Relaxed point defects in In2NiLi (Fm-3m)

Each is one defect in a periodic cell, named by the atoms that it adds and removes. Nearby atoms may have rearranged, and its site needn't be the most stable one. Unless it was free, the lattice is the bulk crystal's, which may come from another functional.

One interstitial H atom (HIn16Li8Ni8), relaxed in r2SCAN+rVV10 with the lattice free:
33
Lattice="0.0011 -6.2958 -6.3738 -6.3718 -6.2938 -0.0009 -0.0009 6.2938 -6.3718" pbc="T T T"
In -1.588 -1.567 -11.156
In -4.825 -4.736 -11.11
Ni -6.37 -9.421 -9.566
Li -6.365 -6.348 -9.57
Li -3.184 -3.149 -9.569
In -4.779 -7.861 -7.976
In -4.765 -4.73 -7.964
In -1.601 -4.731 -7.962
In -4.775 -1.586 -7.97
In -1.593 -1.586 -7.969
In -1.535 1.551 -8.028
Li -6.365 -9.443 -6.38
Ni -3.193 -9.372 -6.37
Li -3.186 -6.315 -6.377
Ni -3.185 -3.15 -6.378
Li -6.371 -3.15 -6.379
Li -3.187 -0.074 -6.376
Ni -6.352 0.01 -6.378
Ni -0.014 0.011 -6.378
H -3.148 1.731 -6.415
In -4.782 -7.858 -4.781
In -4.768 -4.729 -4.795
In -1.599 -4.73 -4.798
In -4.775 -1.586 -4.788
In -1.593 -1.586 -4.788
In -1.541 1.555 -4.731
Ni -3.184 -6.283 -3.177
Li -3.184 -3.15 -3.192
Ni 0 -3.126 -3.19
Li -0.001 -0.052 -3.19
Ni -3.185 0.01 -3.211
In -4.831 -4.738 -1.65
In -1.591 -1.568 -1.599
